Relaxed surfaces of Sr16Ru15O48 (P-1)

Miller indices refer to the conventional cell with roughly a = 7.9 Å, b = 7.9 Å, c = 16.1 Å, alpha = 90.0°, beta = 90.0°, gamma = 90.0°. A slab's termination, or an adsorbate's site, needn't be the most stable one. Unless it was free, the lattice is the bulk crystal's, which may come from another functional.

A (001) slab (48 O, 15 Ru and 16 Sr atoms, net moment 26 μB), relaxed in r2SCAN with the first 38 atoms held:
79
Lattice="7.8503 0 0 0.0475 7.8463 0 0 0 29.6822" pbc="T T F"
O 4.197 1.978 11.838
Ru 7.828 0.048 11.925
O 1.961 3.679 11.875
Ru 3.903 0.041 11.981
Ru 3.928 3.955 11.995
Ru 7.855 3.968 11.963
O 1.939 0.272 12.239
O 5.898 4.221 12.158
O 3.694 5.917 12.183
O 7.596 2.001 12.256
Sr 1.836 2.078 13.949
O 0.167 4.179 13.948
Sr 1.888 6.023 13.926
Sr 5.814 5.984 13.941
O 7.674 7.651 13.946
O 4.141 0.192 13.951
Sr 5.806 2.079 13.958
O 3.764 3.738 13.991
O 1.934 0.268 15.709
O 7.6 1.998 15.713
O 5.88 4.201 15.737
O 3.689 5.914 15.709
Ru 3.898 0.034 15.927
Ru 7.823 0.034 15.927
Ru 3.922 3.957 15.927
Ru 7.847 3.957 15.927
O 4.155 2 16.145
O 1.964 3.713 16.116
O 0.244 5.916 16.14
O 5.91 7.646 16.144
O 0.17 0.264 17.908
Sr 2.03 1.93 17.912
Sr 5.956 1.891 17.928
O 7.676 3.735 17.905
O 4.08 4.176 17.863
Sr 2.037 5.836 17.895
Sr 6.008 5.836 17.904
O 3.703 7.722 17.903
O 6.677 4.238 6.947
O 4.191 6.552 7.084
O 1.962 0.043 7.935
O 7.852 1.991 7.891
O 4.081 1.794 7.959
O 1.83 4.029 7.996
Ru 4.011 0.047 8.1
Ru 0.068 4.004 8.064
Ru 0.087 0.108 8.238
O 0.064 5.995 8.539
O 6.003 7.839 8.558
Sr 2.196 2.15 9.719
O 7.591 3.701 9.937
Sr 2.096 5.781 9.906
Sr 5.869 1.996 9.966
Sr 5.904 5.811 10.012
O 3.647 7.673 9.964
O 0.296 0.542 10.076
O 4.053 4.078 10.092
O 0.274 5.917 11.691
O 5.913 7.633 11.725
O 4.182 2.001 19.742
O 0.281 5.918 19.721
O 5.908 7.611 19.721
O 1.964 3.689 19.755
Ru 3.89 0.035 19.916
Ru 7.828 0.042 19.923
Ru 3.929 3.971 19.903
Ru 7.845 3.953 19.92
O 5.887 4.225 20.04
O 1.935 0.302 20.098
O 7.573 1.996 20.101
O 3.669 5.924 20.06
Sr 5.749 2.042 21.702
Sr 1.924 2.124 21.699
Sr 1.861 5.954 21.686
Sr 5.853 6.022 21.686
O 4.048 0.144 21.892
O 3.827 3.834 21.894
O 0.121 4.083 21.895
O 7.75 7.724 21.892
